Relaxed crystal structures

Y2Rh3Si (R-3m), relaxed in r2SCAN:
{"group": "R-3m", "cell": {"a": 5.555, "c": 11.59}, "sites": [["Y", "6c", 0, 0, 0.3703], ["Rh", "9d", 0.5, 0, 0.5], ["Si", "3a", 0, 0, 0]]}

Y2PtSi3 (P6/mmm), relaxed in r2SCAN:
{"group": "P6/mmm", "cell": {"a": 8.099, "c": 4.12}, "sites": [["Y", "1a", 0, 0, 0], ["Y", "3f", 0.5, 0, 0], ["Pt", "2d", "1/3", "2/3", 0.5], ["Si", "6m", 0.166, 0.332, 0.5]]}

Y2ScPt3 (Pnma), relaxed in r2SCAN:
{"group": "Pnma", "cell": {"a": 6.879, "b": 13.353, "c": 5.468}, "sites": [["Sc", "4c", 0.1842, 0.25, 0.1414], ["Y", "8d", 0.1816, 0.5853, 0.1408], ["Pt", "4c", 0.0443, 0.25, 0.6584], ["Pt", "8d", 0.0429, 0.5882, 0.6557]]}

Y2ScPt3 (Immm), relaxed in r2SCAN:
{"group": "Immm", "cell": {"a": 3.589, "b": 15.186, "c": 4.514}, "sites": [["Sc", "2a", 0, 0, 0], ["Pt", "2d", 0.5, 0, 0.5], ["Y", "4h", 0, 0.1699, 0.5], ["Pt", "4h", 0, 0.3641, 0.5]]}

Y2Pt3Al (Immm), relaxed in r2SCAN:
{"group": "Immm", "cell": {"a": 3.62, "b": 14.281, "c": 4.532}, "sites": [["Al", "2a", 0, 0, 0], ["Pt", "2d", 0.5, 0, 0.5], ["Y", "4h", 0, 0.168, 0.5], ["Pt", "4h", 0, 0.3747, 0.5]]}

Y2Pt3Si (Cmce), relaxed in r2SCAN:
{"group": "Cmce", "cell": {"a": 8.753, "b": 15.19, "c": 6.936}, "sites": [["Y", "8f", 0, 0.0231, 0.2546], ["Y", "8e", 0.25, 0.2203, 0.25], ["Si", "8f", 0, 0.8311, 0.081], ["Pt", "8f", 0, 0.3172, 0.0487], ["Pt", "16g", 0.2302, 0.9126, 0.0433]]}

Y2HfPt3 (Immm), relaxed in r2SCAN:
{"group": "Immm", "cell": {"a": 3.568, "b": 15.534, "c": 4.482}, "sites": [["Hf", "2a", 0, 0, 0], ["Pt", "2d", 0.5, 0, 0.5], ["Y", "4h", 0, 0.1727, 0.5], ["Pt", "4h", 0, 0.3663, 0.5]]}

Y2Pt3Al (R-3m), relaxed in r2SCAN:
{"group": "R-3m", "cell": {"a": 5.553, "c": 12.453}, "sites": [["Y", "6c", 0, 0, 0.3739], ["Pt", "9d", 0.5, 0, 0.5], ["Al", "3a", 0, 0, 0]]}

Y2IrSi3 (P6/mmm), relaxed in r2SCAN:
{"group": "P6/mmm", "cell": {"a": 8.118, "c": 4.058}, "sites": [["Y", "1a", 0, 0, 0], ["Y", "3f", 0.5, 0, 0], ["Ir", "2d", "1/3", "2/3", 0.5], ["Si", "6m", 0.1671, 0.3342, 0.5]]}
